Relaxed point defects in SrSnCu2Se4 (Ama2)

Each is one defect in a periodic cell, named by the atoms that it adds and removes. Nearby atoms may have rearranged, and its site needn't be the most stable one. Unless it was free, the lattice is the bulk crystal's, which may come from another functional.

One Se vacancy (Cu12Se23Sn6Sr6, charge -2), loosely relaxed in r2SCAN+rVV10:
47
Lattice="0 10.7586 0 10.9175 0 0 0 5.3793 -10.0454" pbc="T T T"
Sr 5.471 5.44 -9.958
Sr 0.012 5.455 -9.954
Se 4.593 8.247 -8.556
Se 2.736 4.802 -8.466
Se 0.835 8.221 -8.543
Se 8.177 6.064 -8.395
Se 6.214 13.266 -8.429
Se 10.181 13.286 -8.414
Se 2.733 11.743 -8.247
Se 8.181 9.724 -8.138
Cu 6.76 7.776 -7.489
Cu 9.594 7.767 -7.462
Cu 1.458 13.743 -7.462
Cu 4.037 13.759 -7.472
Sn 8.184 14.492 -7.305
Sn 2.733 7.076 -6.955
Sr 5.493 10.658 -6.729
Sr 10.869 10.662 -6.714
Se 5.808 7.638 -5.295
Se 10.412 7.755 -5.197
Se 2.747 10.154 -5.224
Se 0.733 2.854 -5.135
Se 4.696 2.881 -5.126
Se 8.166 11.226 -5.108
Se 8.193 4.34 -4.808
Cu 6.88 2.302 -4.149
Cu 9.487 2.29 -4.139
Cu 1.38 8.62 -4.077
Cu 4.082 8.634 -4.005
Sn 2.719 12.448 -3.983
Sn 8.106 8.744 -3.88
Sr 5.543 5.369 -3.295
Sr 10.836 5.37 -3.296
Se 2.741 4.807 -1.982
Se 6.218 2.529 -1.813
Se 10.174 2.555 -1.81
Se 0.73 8.192 -1.803
Se 4.769 8.208 -1.766
Se 8.184 6.013 -1.737
Se 2.741 1.031 -1.538
Se 8.254 9.861 -1.352
Cu 4.032 3.047 -0.799
Cu 1.462 3.059 -0.788
Sn 2.741 7.045 -0.661
Cu 6.97 7.89 -0.685
Cu 9.496 7.872 -0.693
Sn 8.189 3.666 -0.587

One Se vacancy (Cu12Se23Sn6Sr6, charge +1, atomic moments summing to 0.8 μB), loosely relaxed in r2SCAN+rVV10:
47
Lattice="0 10.7586 0 10.9175 0 0 0 5.3793 -10.0454" pbc="T T T"
Sr 0.095 5.396 -9.999
Sr 5.374 5.391 -9.988
Se 8.203 6.01 -8.545
Se 6.201 13.325 -8.457
Se 10.179 13.305 -8.451
Se 4.606 8.128 -8.415
Se 0.845 8.191 -8.425
Se 2.701 4.796 -8.346
Se 2.765 11.836 -8.287
Se 8.17 9.727 -8.218
Cu 6.825 7.748 -7.529
Cu 9.553 7.755 -7.532
Cu 1.428 13.728 -7.414
Cu 4.047 13.775 -7.429
Sn 8.198 14.504 -7.339
Sn 2.701 7.027 -6.817
Sr 5.464 10.722 -6.796
Sr 10.899 10.726 -6.78
Se 6.186 7.831 -5.172
Se 10.169 7.845 -5.172
Se 2.729 10.097 -5.217
Se 8.176 11.328 -5.155
Se 0.745 2.815 -5.094
Se 4.708 2.825 -5.098
Se 8.202 4.314 -4.849
Cu 6.887 2.337 -4.06
Cu 9.498 2.321 -4.065
Cu 1.269 8.606 -4.112
Cu 4.202 8.656 -4.077
Sn 8.177 9.039 -3.996
Sn 2.73 12.388 -3.996
Sr 5.522 5.34 -3.296
Sr 10.857 5.339 -3.296
Se 2.738 4.757 -1.914
Se 8.19 6.003 -1.775
Se 0.71 8.19 -1.83
Se 4.742 8.196 -1.805
Se 6.183 2.536 -1.747
Se 10.188 2.534 -1.741
Se 2.744 1.077 -1.522
Se 8.195 9.73 -1.508
Cu 4.024 3.042 -0.676
Cu 1.432 3.053 -0.698
Sn 8.184 3.693 -0.651
Sn 2.723 7.039 -0.726
Cu 6.893 7.783 -0.705
Cu 9.491 7.776 -0.697

One Sr vacancy (Cu12Se24Sn6Sr5, charge -2), loosely relaxed in r2SCAN+rVV10:
47
Lattice="0 10.7586 0 10.9175 0 0 0 5.3793 -10.0454" pbc="T T T"
Sr 5.449 16.129 -10.033
Se 2.708 4.706 -8.574
Se 8.201 6.017 -8.563
Se 4.694 8.201 -8.428
Se 0.732 8.281 -8.42
Se 10.176 13.218 -8.421
Se 6.218 13.297 -8.442
Se 8.173 9.745 -8.23
Se 2.763 11.809 -8.249
Sn 2.659 6.965 -7.428
Cu 6.891 7.714 -7.45
Cu 9.495 7.764 -7.442
Cu 1.423 13.731 -7.418
Cu 4.042 13.818 -7.409
Sn 8.241 14.512 -7.402
Sr 5.453 10.752 -6.713
Sr 0.008 10.751 -6.649
Se 2.74 10.117 -5.159
Se 0.755 2.801 -5.105
Se 4.727 2.82 -5.111
Se 6.202 7.914 -5.134
Se 10.144 7.945 -5.106
Se 8.173 11.371 -5.149
Se 8.2 4.365 -4.889
Se 2.731 6.413 -4.921
Cu 6.904 2.384 -4.064
Cu 1.427 8.34 -4.057
Cu 4.04 8.356 -4.055
Cu 9.493 2.396 -4.048
Sn 2.747 12.391 -3.952
Sn 8.162 9.097 -3.93
Sr 5.451 5.374 -3.352
Sr 0.004 5.381 -3.317
Se 6.208 2.56 -1.757
Se 10.191 2.562 -1.756
Se 2.749 4.7 -1.798
Se 8.157 6.052 -1.813
Se 0.72 8.189 -1.774
Se 4.712 8.187 -1.749
Se 2.717 1.004 -1.509
Se 8.221 9.795 -1.475
Cu 1.406 2.894 -0.657
Cu 4.023 2.925 -0.689
Sn 8.219 3.751 -0.675
Sn 2.677 7.025 -0.687
Cu 6.915 7.836 -0.711
Cu 9.515 7.856 -0.663

One Sr vacancy (Cu12Se24Sn6Sr5, charge -1, atomic moments summing to 0.9 μB), loosely relaxed in r2SCAN+rVV10:
47
Lattice="0 10.7586 0 10.9175 0 0 0 5.3793 -10.0454" pbc="T T T"
Se 2.68 4.696 -8.593
Se 8.243 6.025 -8.596
Se 4.699 8.167 -8.42
Se 0.726 8.296 -8.416
Se 10.176 13.2 -8.4
Se 6.209 13.344 -8.439
Se 2.783 11.816 -8.251
Se 8.159 9.739 -8.228
Cu 6.905 7.691 -7.464
Sn 2.653 6.949 -7.419
Cu 9.493 7.754 -7.433
Cu 1.424 13.739 -7.422
Cu 4.029 13.825 -7.41
Sn 8.255 14.539 -7.394
Sr 5.454 10.753 -6.721
Sr 0.007 10.754 -6.625
Se 2.747 10.113 -5.151
Se 8.163 11.374 -5.156
Se 0.74 2.784 -5.106
Se 4.732 2.818 -5.111
Se 6.202 7.907 -5.143
Se 10.158 7.951 -5.102
Se 8.208 4.364 -4.883
Se 2.722 6.417 -4.917
Cu 6.907 2.391 -4.062
Cu 4.042 8.353 -4.056
Cu 9.49 2.383 -4.04
Cu 1.425 8.353 -4.048
Sn 2.751 12.393 -3.967
Sn 8.155 9.108 -3.943
Sr 5.445 5.371 -3.355
Sr 0.013 5.378 -3.32
Se 6.199 2.575 -1.76
Se 10.179 2.558 -1.753
Se 2.741 4.683 -1.785
Se 8.178 6.067 -1.799
Se 0.717 8.212 -1.768
Se 4.721 8.186 -1.751
Se 2.71 1.008 -1.526
Se 8.231 9.787 -1.49
Cu 1.382 2.868 -0.66
Cu 4.012 2.917 -0.678
Sn 8.214 3.754 -0.677
Sn 2.686 7.013 -0.696
Cu 6.915 7.838 -0.705
Cu 9.522 7.866 -0.645
Sr 5.452 10.755 -0.003

One Cu vacancy (Cu11Se24Sn6Sr6, charge -1), loosely relaxed in r2SCAN+rVV10:
47
Lattice="0 10.7586 0 10.9175 0 0 0 5.3793 -10.0454" pbc="T T T"
Se 2.727 4.734 -8.512
Se 8.181 6.017 -8.512
Se 0.71 8.155 -8.455
Se 6.201 13.314 -8.458
Se 4.7 8.195 -8.441
Se 10.147 13.323 -8.431
Se 8.19 9.758 -8.197
Se 2.729 11.786 -8.232
Cu 6.876 7.768 -7.407
Cu 1.423 13.733 -7.402
Cu 4.033 13.739 -7.395
Sn 2.714 7.015 -7.305
Cu 9.45 7.772 -7.321
Sn 8.174 14.51 -7.307
Sr 0.039 10.746 -6.673
Sr 5.435 10.765 -6.684
Se 2.759 10.093 -5.17
Se 8.186 11.402 -5.169
Se 0.747 2.835 -5.094
Se 4.736 2.861 -5.097
Se 6.191 7.958 -5.092
Se 10.241 8.031 -5.077
Se 2.788 6.402 -4.874
Se 8.205 4.4 -4.824
Cu 6.9 2.389 -4.056
Sn 2.75 12.357 -4.053
Cu 9.495 2.4 -4.049
Cu 3.957 8.348 -4.044
Sn 8.212 9.097 -4.018
Sr 5.43 5.406 -3.353
Sr 0.064 5.485 -3.39
Se 6.205 2.546 -1.753
Se 2.731 4.743 -1.794
Se 8.169 6.013 -1.815
Se 0.704 8.182 -1.795
Se 10.179 2.578 -1.744
Se 4.682 8.214 -1.743
Se 2.74 1.041 -1.559
Se 8.168 9.744 -1.532
Cu 1.441 2.972 -0.694
Cu 4.038 2.98 -0.701
Sn 2.655 7.051 -0.661
Cu 6.886 7.767 -0.716
Cu 9.512 7.765 -0.716
Sn 8.181 3.741 -0.635
Sr 0.005 10.725 -0.042
Sr 5.446 10.758 -0.009

One Sn vacancy (Cu12Se24Sn5Sr6, charge -4), loosely relaxed in r2SCAN+rVV10:
47
Lattice="0 10.7586 0 10.9175 0 0 0 5.3793 -10.0454" pbc="T T T"
Sr 0.093 5.509 -9.935
Sr 5.365 5.494 -9.934
Se 2.726 15.137 -8.817
Se 8.182 5.935 -8.52
Se 6.213 13.237 -8.485
Se 10.167 13.256 -8.453
Se 0.831 7.984 -8.318
Se 4.617 7.97 -8.302
Se 8.196 9.797 -8.24
Se 2.74 11.639 -8.136
Cu 6.871 7.745 -7.58
Cu 9.509 7.736 -7.56
Cu 1.432 13.648 -7.377
Cu 4.041 13.65 -7.379
Sn 8.18 14.428 -7.315
Sr 0.106 10.541 -6.838
Sr 5.363 10.531 -6.848
Se 6.244 7.902 -5.167
Se 8.159 11.389 -5.19
Se 0.717 2.767 -5.105
Se 4.73 2.804 -5.098
Se 10.143 7.933 -5.149
Se 2.74 10.094 -5.081
Se 2.737 6.304 -4.992
Se 8.201 4.412 -4.847
Cu 1.464 8.204 -4.199
Cu 4.02 8.205 -4.201
Cu 6.908 2.418 -4.035
Cu 9.464 2.402 -4.035
Sn 8.181 9.104 -3.976
Sn 2.733 12.388 -3.963
Sr 0.278 5.408 -3.367
Sr 5.195 5.413 -3.352
Se 8.189 6.059 -1.875
Se 0.696 8.285 -1.855
Se 4.747 8.306 -1.845
Se 6.167 2.619 -1.75
Se 10.205 2.642 -1.747
Se 2.73 1.261 -1.46
Se 2.743 4.955 -1.505
Se 8.197 9.858 -1.489
Cu 6.889 7.837 -0.768
Sn 8.181 3.787 -0.673
Cu 9.495 7.861 -0.73
Cu 1.427 3.226 -0.473
Cu 4.075 3.229 -0.467
Sn 2.722 7.498 -0.406

One Sn vacancy (Cu12Se24Sn5Sr6, charge -3, atomic moments summing to 0.8 μB), relaxed in r2SCAN+rVV10:
47
Lattice="0 10.7586 0 10.9175 0 0 0 5.3793 -10.0454" pbc="T T T"
Sr 0.096 5.506 -9.939
Sr 5.363 5.493 -9.939
Se 2.722 15.138 -8.81
Se 8.179 5.953 -8.53
Se 6.213 13.239 -8.462
Se 10.173 13.264 -8.441
Se 0.842 8.027 -8.348
Se 4.596 7.999 -8.321
Se 8.196 9.804 -8.234
Se 2.74 11.633 -8.174
Cu 6.85 7.761 -7.608
Cu 9.523 7.752 -7.594
Cu 1.444 13.627 -7.369
Cu 4.032 13.637 -7.378
Sn 8.182 14.439 -7.328
Sr 0.084 10.568 -6.828
Sr 5.377 10.552 -6.842
Se 6.242 7.886 -5.186
Se 10.144 7.917 -5.171
Se 8.165 11.366 -5.189
Se 0.729 2.778 -5.096
Se 4.718 2.8 -5.095
Se 2.743 10.052 -5.104
Se 8.198 4.381 -4.855
Se 2.738 6.294 -4.858
Cu 1.454 8.2 -4.15
Cu 6.898 2.386 -4.051
Cu 4.034 8.194 -4.145
Cu 9.47 2.377 -4.05
Sn 8.181 9.087 -3.987
Sn 2.732 12.359 -3.982
Sr 0.138 5.404 -3.34
Sr 5.326 5.397 -3.332
Se 6.179 2.615 -1.754
Se 10.194 2.631 -1.753
Se 8.185 6.073 -1.841
Se 0.683 8.299 -1.843
Se 4.771 8.313 -1.827
Se 2.744 4.967 -1.551
Se 2.735 1.271 -1.48
Se 8.203 9.853 -1.498
Sn 8.185 3.783 -0.662
Cu 6.9 7.861 -0.726
Cu 9.493 7.871 -0.707
Cu 1.405 3.234 -0.536
Cu 4.082 3.237 -0.51
Sn 2.724 7.53 -0.413

One interstitial Se atom (Cu12Se25Sn6Sr6, charge -2), loosely relaxed in r2SCAN+rVV10:
49
Lattice="0 10.7586 0 10.9175 0 0 0 5.3793 -10.0454" pbc="T T T"
Sr 10.911 5.375 -9.898
Se 2.903 4.678 -8.686
Se 8.045 6.124 -8.602
Se 0.719 8.406 -8.554
Se 10.138 13.114 -8.553
Se 4.568 8.14 -8.295
Se 6.307 13.42 -8.331
Se 8.124 9.823 -8.196
Se 2.747 11.867 -8.193
Cu 9.508 7.788 -7.545
Cu 1.296 13.983 -7.458
Cu 6.852 7.86 -7.397
Sn 2.435 6.838 -7.339
Cu 4.061 13.774 -7.346
Sn 8.443 14.669 -7.326
Se 0.079 5.308 -6.76
Sr 5.4 10.776 -6.749
Sr 0.02 10.775 -6.649
Se 10.132 8.042 -5.15
Se 8.101 11.455 -5.184
Se 6.242 7.95 -5.062
Se 2.79 10.049 -5.142
Se 0.774 13.413 -5.082
Se 4.665 2.756 -5.029
Se 8.112 4.392 -4.804
Se 2.85 6.394 -4.824
Cu 9.486 2.407 -4.115
Cu 1.429 8.302 -4.115
Cu 6.867 2.427 -3.995
Cu 4.078 8.323 -3.985
Sn 8.196 9.204 -3.969
Sn 2.706 12.279 -3.873
Sr 0.022 5.364 -3.581
Sr 5.445 5.352 -3.339
Se 10.159 2.51 -1.8
Se 2.742 4.701 -1.798
Se 8.165 5.981 -1.84
Se 0.743 8.205 -1.805
Se 6.178 2.569 -1.699
Se 4.751 8.127 -1.683
Se 8.217 9.751 -1.472
Se 2.794 0.944 -1.398
Cu 1.421 2.927 -0.78
Cu 9.503 7.709 -0.795
Cu 4.017 2.975 -0.561
Sn 8.209 3.725 -0.621
Sn 2.696 6.994 -0.635
Cu 6.943 7.747 -0.6
Sr 5.499 10.734 -0.021

One interstitial Se atom (Cu12Se25Sn6Sr6, charge -1, atomic moments summing to 0.8 μB), loosely relaxed in r2SCAN+rVV10:
49
Lattice="0 10.7586 0 10.9175 0 0 0 5.3793 -10.0454" pbc="T T T"
Sr 10.915 5.388 -9.931
Se 2.881 4.683 -8.637
Se 8.041 6.043 -8.593
Se 0.736 8.387 -8.543
Se 10.14 13.14 -8.523
Se 6.289 13.341 -8.384
Se 4.596 8.131 -8.329
Se 8.184 9.701 -8.185
Se 2.724 11.88 -8.187
Cu 9.593 7.567 -7.43
Cu 6.863 7.778 -7.405
Cu 4.089 13.761 -7.373
Cu 1.313 14.008 -7.392
Sn 2.483 6.878 -7.316
Sn 8.351 14.578 -7.309
Se 0.046 5.378 -6.783
Sr 5.429 10.746 -6.775
Sr 0.007 10.76 -6.658
Se 2.796 10.064 -5.168
Se 8.107 11.427 -5.194
Se 4.678 2.82 -5.058
Se 6.252 7.923 -5.08
Se 10.17 8.093 -5.069
Se 0.726 13.403 -5.071
Se 8.112 4.371 -4.798
Se 2.843 6.422 -4.808
Cu 9.425 2.387 -4.054
Cu 6.84 2.393 -4.028
Cu 1.477 8.341 -4.043
Cu 4.108 8.354 -4.014
Sn 8.169 9.197 -3.968
Sn 2.741 12.311 -3.974
Sr 0.024 5.377 -3.565
Sr 5.455 5.374 -3.311
Se 10.157 2.516 -1.773
Se 2.74 4.744 -1.795
Se 8.194 5.991 -1.829
Se 0.738 8.239 -1.769
Se 6.175 2.577 -1.718
Se 4.737 8.163 -1.704
Se 2.75 1.027 -1.498
Se 8.191 9.764 -1.482
Cu 1.422 2.99 -0.771
Cu 9.492 7.753 -0.763
Cu 6.92 7.747 -0.657
Cu 4.018 2.997 -0.593
Sn 8.202 3.728 -0.634
Sn 2.693 7.027 -0.634
Sr 5.46 10.757 -0.057

One interstitial Se atom (Cu12Se25Sn6Sr6, charge -3, atomic moments summing to 0.7 μB), loosely relaxed in r2SCAN+rVV10:
49
Lattice="0 10.7586 0 10.9175 0 0 0 5.3793 -10.0454" pbc="T T T"
Sr 5.486 16.1 -10.043
Sr 10.91 5.385 -9.915
Se 8.039 6.143 -8.655
Se 2.879 15.386 -8.722
Se 0.678 8.434 -8.618
Se 10.192 13.048 -8.605
Se 4.578 8.125 -8.287
Se 6.317 13.437 -8.318
Se 8.128 9.844 -8.184
Se 2.784 11.822 -8.147
Cu 9.505 7.774 -7.57
Cu 1.293 13.963 -7.467
Cu 6.867 7.861 -7.408
Sn 8.507 3.923 -7.31
Sn 2.406 6.834 -7.317
Cu 4.064 13.766 -7.345
Se 0.058 5.301 -6.784
Sr 5.412 10.771 -6.752
Sr 0.027 10.759 -6.678
Se 10.137 8.023 -5.173
Se 8.097 11.447 -5.174
Se 6.243 7.941 -5.073
Se 2.79 10.046 -5.129
Se 0.755 13.405 -5.099
Se 4.671 2.762 -5.024
Se 8.085 4.407 -4.751
Se 2.87 6.353 -4.761
Cu 9.463 2.422 -4.14
Cu 1.427 8.29 -4.138
Cu 6.859 2.421 -3.979
Cu 4.078 8.323 -3.983
Sn 8.207 9.183 -3.967
Sn 2.7 12.295 -3.871
Sr 0.026 5.362 -3.574
Sr 5.443 5.356 -3.303
Se 0.721 8.224 -1.851
Se 10.157 2.51 -1.832
Se 8.154 5.982 -1.802
Se 6.174 2.56 -1.681
Se 2.759 4.748 -1.745
Se 4.772 8.136 -1.691
Se 8.21 9.769 -1.469
Se 2.79 0.953 -1.388
Cu 1.418 2.967 -0.833
Cu 9.497 7.73 -0.814
Sn 8.217 3.702 -0.597
Sn 2.683 7.071 -0.586
Cu 6.948 7.752 -0.581
Cu 4.011 2.988 -0.544

One interstitial Sr atom (Cu12Se24Sn6Sr7, charge +2), loosely relaxed in r2SCAN+rVV10:
49
Lattice="0 10.7586 0 10.9175 0 0 0 5.3793 -10.0454" pbc="T T T"
Sr 0.043 5.401 -10.013
Sr 5.485 5.405 -9.927
Sr 0.026 10.786 -9.889
Se 2.736 4.744 -8.441
Se 8.246 6.035 -8.442
Se 4.772 8.274 -8.419
Se 6.205 13.293 -8.429
Se 0.786 8.194 -8.298
Se 10.187 13.37 -8.273
Se 8.281 9.812 -8.163
Se 2.708 11.778 -8.197
Cu 6.913 7.764 -7.402
Cu 4.071 13.767 -7.369
Sn 2.845 7.025 -7.275
Cu 9.483 7.826 -7.299
Cu 1.51 13.738 -7.278
Sn 8.123 14.522 -7.253
Sr 5.489 10.779 -6.612
Sr 0.041 10.776 -6.21
Se 4.734 2.878 -5.065
Se 6.268 7.908 -5.084
Se 8.185 11.414 -5.063
Se 0.776 2.773 -5.002
Se 10.204 8.031 -5.002
Se 2.813 10.113 -5.049
Se 8.199 4.399 -4.781
Se 2.794 6.422 -4.813
Cu 6.88 2.399 -4.054
Cu 9.482 2.432 -3.959
Cu 4.133 8.349 -4.039
Cu 1.506 8.363 -3.935
Sn 8.168 9.139 -3.894
Sn 2.812 12.416 -3.91
Sr 0.047 5.406 -3.627
Sr 5.488 5.395 -3.288
Se 6.154 2.51 -1.776
Se 4.817 8.292 -1.754
Se 2.673 4.757 -1.698
Se 8.297 6.036 -1.699
Se 10.211 2.691 -1.642
Se 0.738 8.101 -1.65
Se 2.781 0.981 -1.461
Se 8.21 9.853 -1.426
Cu 4.064 3.01 -0.679
Cu 6.906 7.768 -0.697
Sn 8.043 3.681 -0.59
Sn 2.903 7.12 -0.616
Cu 1.55 2.824 -0.546
Cu 9.397 7.985 -0.501

One interstitial Cu atom (Cu13Se24Sn6Sr6, charge +1), loosely relaxed in r2SCAN+rVV10:
49
Lattice="0 10.7586 0 10.9175 0 0 0 5.3793 -10.0454" pbc="T T T"
Sr 5.452 5.384 -10.04
Se 8.159 6.026 -8.533
Se 0.675 8.244 -8.528
Se 4.731 8.258 -8.509
Se 6.193 13.31 -8.466
Se 10.13 13.322 -8.462
Se 2.707 4.785 -8.434
Se 2.721 11.784 -8.274
Se 8.167 9.755 -8.218
Cu 1.376 13.675 -7.467
Sn 2.702 7.175 -7.409
Cu 6.877 7.764 -7.42
Cu 9.463 7.768 -7.422
Cu 4.043 13.695 -7.435
Sn 8.156 14.525 -7.338
Sr 5.469 10.755 -6.73
Sr 10.859 10.754 -6.741
Cu 2.667 4.252 -5.819
Se 2.71 10.07 -5.22
Se 8.144 11.445 -5.166
Se 0.738 2.773 -5.094
Se 4.649 2.796 -5.073
Se 6.189 7.938 -5.122
Se 10.149 7.969 -5.118
Se 8.169 4.436 -4.864
Se 2.707 6.483 -4.923
Cu 6.889 2.474 -4.057
Cu 9.428 2.469 -4.052
Cu 1.368 8.45 -4.03
Cu 4.071 8.464 -4.035
Sn 8.161 9.155 -4
Sn 2.699 12.277 -3.939
Sr 5.451 5.415 -3.336
Sr 10.879 5.42 -3.343
Se 2.711 4.75 -1.89
Se 6.187 2.543 -1.774
Se 10.149 2.566 -1.772
Se 8.158 6.023 -1.833
Se 0.701 8.215 -1.754
Se 4.703 8.226 -1.749
Se 2.718 1.008 -1.468
Se 8.167 9.763 -1.513
Cu 1.416 3.008 -0.769
Cu 4.022 3.01 -0.761
Sn 8.162 3.754 -0.659
Sn 2.704 7.023 -0.695
Cu 6.878 7.77 -0.727
Cu 9.454 7.775 -0.727
Sr 10.878 0.011 -0.004

One interstitial Sn atom (Cu12Se24Sn7Sr6, charge +4), loosely relaxed in r2SCAN+rVV10:
49
Lattice="0 10.7586 0 10.9175 0 0 0 5.3793 -10.0454" pbc="T T T"
Sn 8.192 11.924 -9.046
Se 2.702 4.715 -8.467
Se 8.165 6.1 -8.513
Se 0.706 8.203 -8.398
Se 4.669 8.23 -8.399
Se 6.123 13.488 -8.327
Se 8.139 9.486 -8.189
Se 10.203 13.547 -8.239
Se 2.699 11.795 -8.132
Sn 2.7 7.015 -7.299
Cu 6.715 7.539 -7.314
Cu 9.561 7.589 -7.287
Cu 3.951 13.767 -7.277
Cu 1.493 13.775 -7.236
Sn 8.124 4.016 -7.074
Sr 0.107 10.698 -6.523
Sr 5.292 10.707 -6.535
Se 8.153 11.431 -5.266
Se 0.677 2.809 -5.033
Se 4.675 2.847 -5.047
Se 6.148 7.954 -5.038
Se 10.147 7.955 -5.013
Se 2.702 10.097 -5.032
Se 2.701 6.434 -4.834
Se 8.147 4.497 -4.598
Cu 6.861 2.382 -4.121
Cu 9.408 2.391 -4.051
Cu 4.001 8.348 -3.973
Cu 1.402 8.358 -3.989
Sn 8.144 9.174 -4.016
Sn 2.688 12.399 -3.932
Sr 0.098 5.395 -3.309
Sr 5.301 5.397 -3.314
Se 6.081 2.494 -1.841
Se 10.222 2.557 -1.791
Se 8.138 5.919 -1.789
Se 2.712 4.743 -1.731
Se 0.744 8.219 -1.683
Se 4.633 8.262 -1.67
Se 2.694 1.087 -1.471
Se 8.164 9.819 -1.515
Cu 6.826 7.865 -0.839
Cu 9.499 7.906 -0.787
Sn 8.125 3.447 -0.735
Cu 1.417 3.03 -0.625
Cu 4.013 3.028 -0.638
Sn 2.693 6.996 -0.55
Sr 0.06 0.077 -0.053
Sr 5.341 0.083 -0.025

One interstitial Sn atom (Cu12Se24Sn7Sr6, charge +2), loosely relaxed in r2SCAN+rVV10:
49
Lattice="0 10.7586 0 10.9175 0 0 0 5.3793 -10.0454" pbc="T T T"
Se 2.669 4.79 -8.476
Se 8.219 5.994 -8.517
Se 0.768 8.227 -8.485
Se 4.852 8.262 -8.538
Se 6.171 13.288 -8.492
Se 10.17 13.312 -8.442
Se 8.264 9.708 -8.164
Se 2.746 11.793 -8.214
Cu 4.032 13.786 -7.462
Sn 2.872 7.203 -7.431
Cu 6.958 7.744 -7.408
Sn 8.124 14.449 -7.352
Cu 9.574 7.653 -7.327
Cu 1.45 13.679 -7.345
Sr 0.008 10.732 -6.707
Sr 5.502 10.765 -6.707
Sn 0.304 5.276 -6.506
Se 4.744 2.873 -5.151
Se 2.76 10.101 -5.188
Se 8.205 11.368 -5.165
Se 6.182 7.853 -5.14
Se 0.758 2.763 -5.011
Se 2.654 6.412 -4.978
Se 10.187 7.959 -5.001
Se 8.263 4.37 -4.871
Cu 6.882 2.366 -4.131
Cu 9.445 2.376 -4.02
Cu 1.524 8.365 -4.023
Cu 4.116 8.469 -4.043
Sn 8.118 9.094 -3.986
Sn 2.85 12.37 -3.986
Sr 5.488 5.364 -3.316
Sr 10.903 5.392 -3.012
Se 6.26 2.518 -1.806
Se 2.787 4.736 -1.817
Se 8.163 6.002 -1.755
Se 4.731 8.203 -1.758
Se 10.204 2.576 -1.743
Se 0.765 8.183 -1.746
Se 2.789 1.02 -1.521
Se 8.199 9.732 -1.515
Cu 4.119 2.984 -0.765
Cu 1.501 2.972 -0.72
Cu 6.885 7.766 -0.722
Cu 9.495 7.759 -0.712
Sn 8.195 3.707 -0.606
Sn 2.76 7.015 -0.645
Sr 10.915 10.764 -0.187
Sr 5.506 10.757 -0.053

One interstitial Sn atom (Cu12Se24Sn7Sr6, charge +3, atomic moments summing to 0.8 μB), loosely relaxed in r2SCAN+rVV10:
49
Lattice="0 10.7586 0 10.9175 0 0 0 5.3793 -10.0454" pbc="T T T"
Sr 5.352 5.445 -10.039
Sn 8.183 11.927 -9.088
Se 2.707 4.72 -8.456
Se 8.149 6.05 -8.485
Se 0.709 8.209 -8.388
Se 4.674 8.235 -8.387
Se 6.094 13.498 -8.329
Se 10.24 13.539 -8.285
Se 8.154 9.455 -8.166
Se 2.698 11.797 -8.127
Sn 2.698 7.02 -7.304
Cu 6.723 7.534 -7.308
Cu 9.566 7.554 -7.299
Cu 3.948 13.756 -7.254
Cu 1.489 13.785 -7.223
Sn 8.143 3.942 -7.071
Sr 5.313 10.722 -6.554
Sr 0.084 10.727 -6.548
Se 8.15 11.441 -5.255
Se 2.702 10.125 -5.056
Se 0.692 2.827 -5.019
Se 4.683 2.837 -5.022
Se 6.147 7.953 -5.035
Se 10.157 7.967 -5.022
Se 2.695 6.448 -4.835
Se 8.148 4.502 -4.585
Cu 6.871 2.38 -4.077
Cu 9.419 2.398 -4.051
Cu 1.407 8.386 -3.987
Cu 3.995 8.375 -3.988
Sn 8.146 9.176 -4.023
Sn 2.69 12.403 -3.914
Sr 0.09 5.403 -3.312
Sr 5.293 5.396 -3.316
Se 8.138 5.892 -1.886
Se 6.088 2.489 -1.803
Se 10.208 2.536 -1.777
Se 2.699 4.742 -1.721
Se 0.745 8.234 -1.691
Se 4.631 8.252 -1.685
Se 2.695 1.07 -1.452
Se 8.151 9.843 -1.527
Cu 6.836 7.875 -0.884
Cu 9.477 7.921 -0.857
Sn 8.132 3.476 -0.715
Cu 1.413 3.016 -0.617
Cu 4.009 3.022 -0.627
Sn 2.691 7 -0.549
Sr 0.036 0.073 -0.01

One interstitial Sn atom (Cu12Se24Sn7Sr6, charge +1, atomic moments summing to 0.7 μB), relaxed in r2SCAN+rVV10:
49
Lattice="0 10.7586 0 10.9175 0 0 0 5.3793 -10.0454" pbc="T T T"
Se 4.956 8.338 -8.701
Se 8.228 6.016 -8.527
Se 0.722 8.198 -8.494
Se 6.19 13.336 -8.465
Se 10.183 13.31 -8.446
Se 2.712 4.91 -8.343
Se 8.267 9.758 -8.179
Se 2.785 11.79 -8.228
Cu 6.949 7.769 -7.436
Cu 1.484 13.653 -7.394
Cu 4.037 13.825 -7.446
Cu 9.534 7.712 -7.322
Sn 8.168 14.498 -7.341
Sn 2.953 7.544 -7.23
Sr 5.522 10.765 -6.761
Sr 0.008 10.71 -6.745
Sn 0.584 5.286 -6.495
Se 6.164 7.845 -5.163
Se 2.747 10.008 -5.247
Se 8.213 11.349 -5.195
Se 4.707 2.806 -5.131
Se 0.746 2.71 -5.045
Se 10.158 7.949 -4.995
Se 8.211 4.375 -4.857
Se 2.563 6.261 -4.811
Cu 6.882 2.347 -4.198
Cu 9.435 2.39 -4.039
Cu 1.495 8.304 -4.005
Cu 4.103 8.45 -4.026
Sn 8.105 9.093 -3.986
Sn 2.805 12.282 -3.989
Sr 5.444 5.327 -3.342
Sr 10.867 5.372 -3.034
Se 6.285 2.471 -1.879
Se 10.187 2.554 -1.756
Se 2.758 4.716 -1.79
Se 8.127 5.992 -1.761
Se 4.727 8.209 -1.752
Se 0.741 8.185 -1.722
Se 2.773 0.992 -1.504
Se 8.188 9.738 -1.509
Cu 4.132 2.965 -0.877
Cu 1.483 2.961 -0.713
Sn 2.752 7.012 -0.654
Cu 6.881 7.77 -0.706
Cu 9.472 7.756 -0.71
Sn 8.174 3.693 -0.61
Sr 0.03 10.771 -0.105
Sr 5.485 0.026 0
